Relaxed point defects in AsIZn2 (I-42d)

Each is one defect in a periodic cell, named by the atoms that it adds and removes. Nearby atoms may have rearranged, and its site needn't be the most stable one. Unless it was free, the lattice is the bulk crystal's, which may come from another functional.

Li in place of one Zn atom (As12I12LiZn23, charge +1), relaxed in r2SCAN+rVV10:
48
Lattice="2.9963 -8.9888 -5.9614 2.9963 8.9888 -5.9614 8.9888 -2.9963 5.9614" pbc="T T T"
As 5.868 0.6 -11.404
As 5.825 2.417 -9.456
As 5.968 -2.969 -8.991
I 9.112 -0.172 -8.772
Zn 4.438 -3.94 -7.482
Zn 4.497 1.677 -7.529
Zn 7.456 -2.05 -7.41
I 6.17 -5.806 -6.144
As 3.117 3.007 -6.097
As 8.834 2.953 -6.054
As 9.032 -3.031 -5.964
I 11.859 -0.009 -6.019
I 5.892 -0.115 -5.898
Zn 4.059 4.578 -4.576
Li 5.093 -7.499 -4.508
Zn 9.934 -1.483 -4.46
Zn 7.835 1.421 -4.535
Zn 7.974 -4.477 -4.44
Zn 13.89 -4.292 -4.294
Zn 3.838 -1.608 -4.221
As 8.968 -6.021 -2.964
As 8.925 0.016 -2.968
I 6.047 3.063 -3.049
I 5.871 -3.117 -2.949
I 11.805 -3.074 -2.91
As 2.904 0.123 -2.869
Zn 4.657 -5.585 -2.099
Zn 10.565 1.076 -1.616
Zn 4.628 1.156 -1.569
Zn 7.462 -7.074 -1.486
Zn 7.591 4.919 -1.459
Zn 10.518 -10.776 -1.443
Zn 10.383 -4.999 -1.376
Zn 7.483 -1.06 -1.44
Zn 1.725 -0.422 -0.865
I 8.982 -2.981 0.03
I 2.892 -2.772 0.009
As 5.984 0.023 0.021
I 9.118 3.046 0.015
As 11.939 -6.028 0.074
Zn 10.803 -7.658 1.35
Zn 7.026 -4.526 1.367
Zn 5.017 -1.537 1.54
Zn 11.005 -1.395 1.454
Zn 7.089 1.537 1.473
I 9.014 -6.082 2.862
As 6.146 -3.051 3.017
I 9.024 0.052 2.962

Li in place of one Zn atom (As32I32LiZn63, charge -1), relaxed in r2SCAN+rVV10:
128
Lattice="0 -11.9851 -11.9228 -11.9851 0 -11.9228 11.9851 0 -11.9228" pbc="T T T"
Zn -1.478 -9.899 -31.316
I 0 -11.976 -29.812
Zn -4.06 -10.469 -28.315
Zn 1.937 -10.481 -28.332
Zn -1.952 -7.46 -28.313
As -2.993 -11.979 -26.839
As 2.993 -11.974 -26.831
I -0.007 -8.973 -26.837
Zn -7.505 -10.913 -25.347
Zn -1.504 -10.915 -25.342
Zn 4.5 -10.926 -25.341
Zn -4.504 -7.03 -25.329
Zn 1.494 -7.03 -25.34
Zn -1.507 -4.902 -25.328
As -6 -11.981 -23.859
I -3.003 -8.976 -23.86
I 2.99 -8.981 -23.867
As -0.007 -11.979 -23.85
As 5.997 -11.971 -23.842
As -0.002 -5.971 -23.847
Li -10.451 -10.466 -22.366
Zn -4.959 -10.479 -22.359
Zn 1.055 -10.48 -22.36
Zn 7.099 -10.482 -22.358
Zn -1.06 -7.469 -22.354
Zn 4.943 -7.483 -22.363
Zn -4.914 -4.45 -22.363
Zn 1.068 -4.462 -22.366
Zn -0.979 -1.421 -22.413
Zn -7.048 -7.46 -22.348
I -3.003 -11.981 -20.883
I 2.99 -11.978 -20.874
I 8.985 -11.966 -20.872
As -11.906 -9.116 -20.935
As -5.999 -8.974 -20.861
As -0.006 -8.98 -20.87
As 5.999 -8.987 -20.879
I -2.996 -5.982 -20.875
I 2.994 -5.989 -20.887
As -5.986 -2.98 -20.852
As -0.003 -2.959 -20.889
I 3.098 -0.061 -20.803
Zn -7.507 -10.036 -19.369
Zn -1.501 -10.042 -19.375
Zn 4.504 -10.031 -19.377
Zn -10.6 -7.971 -19.369
Zn -4.497 -7.926 -19.369
Zn 1.492 -7.916 -19.377
Zn 7.48 -7.906 -19.38
Zn -7.495 -4.058 -19.385
Zn -1.49 -4.016 -19.393
Zn 4.49 -4.038 -19.388
Zn -4.472 -1.89 -19.393
Zn 1.487 -1.914 -19.379
I -5.985 -11.978 -17.887
I -0.005 -11.983 -17.902
I 5.99 -11.969 -17.894
As -9.013 -8.961 -17.894
As -2.993 -8.98 -17.88
As 2.995 -8.979 -17.894
As 8.969 -8.96 -17.875
I -5.987 -5.983 -17.893
I 0.001 -5.973 -17.912
I 5.982 -5.977 -17.9
As -2.997 -2.981 -17.892
As 2.986 -2.988 -17.895
Zn -4.058 -10.484 -16.396
Zn 1.942 -10.467 -16.384
Zn -7.947 -7.487 -16.394
Zn -1.917 -7.497 -16.379
Zn 4.048 -7.479 -16.399
Zn -10.057 -4.479 -16.388
Zn -4.041 -4.482 -16.393
Zn 1.94 -4.481 -16.397
Zn 7.922 -4.481 -16.394
Zn -7.946 -1.483 -16.397
Zn -1.92 -1.478 -16.415
Zn 4.045 -1.49 -16.403
I -5.996 -8.984 -14.924
I 0.006 -8.981 -14.93
I 6.001 -8.972 -14.932
As -8.983 -5.975 -14.902
As -2.995 -5.992 -14.906
As 2.99 -5.98 -14.908
As 8.98 -5.97 -14.892
I -5.988 -2.986 -14.926
I 0.001 -2.993 -14.912
I 5.979 -2.991 -14.921
As 8.97 -0.013 -14.921
Zn -1.481 -11.055 -13.399
Zn -4.467 -7.076 -13.397
Zn 1.499 -7.05 -13.414
Zn -7.499 -4.909 -13.399
Zn -1.494 -4.949 -13.405
Zn 4.486 -4.931 -13.406
Zn 1.497 -1.053 -13.417
Zn 7.483 -1.063 -13.412
Zn -10.589 -0.984 -13.411
Zn -4.493 -1.047 -13.422
I 3.109 -8.9 -12.011
As 0.073 -11.833 -11.854
I -3 -8.991 -11.949
As -5.986 -5.992 -11.942
As -0.002 -6.01 -11.913
As 6.002 -5.959 -11.91
I -8.988 -2.981 -11.949
I -2.996 -2.99 -11.944
I 2.994 -2.981 -11.933
I 8.993 -2.977 -11.937
Zn -0.974 -7.546 -10.382
Zn -4.914 -4.525 -10.428
Zn 1.067 -4.515 -10.428
Zn -7.051 -1.503 -10.441
Zn -1.059 -1.499 -10.434
Zn 4.944 -1.485 -10.426
I -2.99 -5.993 -8.96
As -5.983 -3.01 -8.965
I 2.997 -5.983 -8.946
As 0.001 -3.003 -8.949
Zn -1.508 -4.064 -7.465
Zn -4.512 -1.937 -7.462
Zn 1.491 -1.943 -7.449
I -0.011 -5.96 -5.951
As -3.009 -2.998 -5.981
As 3 -2.994 -5.964
Zn -1.951 -1.515 -4.478
I -0.01 -3.006 -3.015
As 2.975 -0.004 -2.978
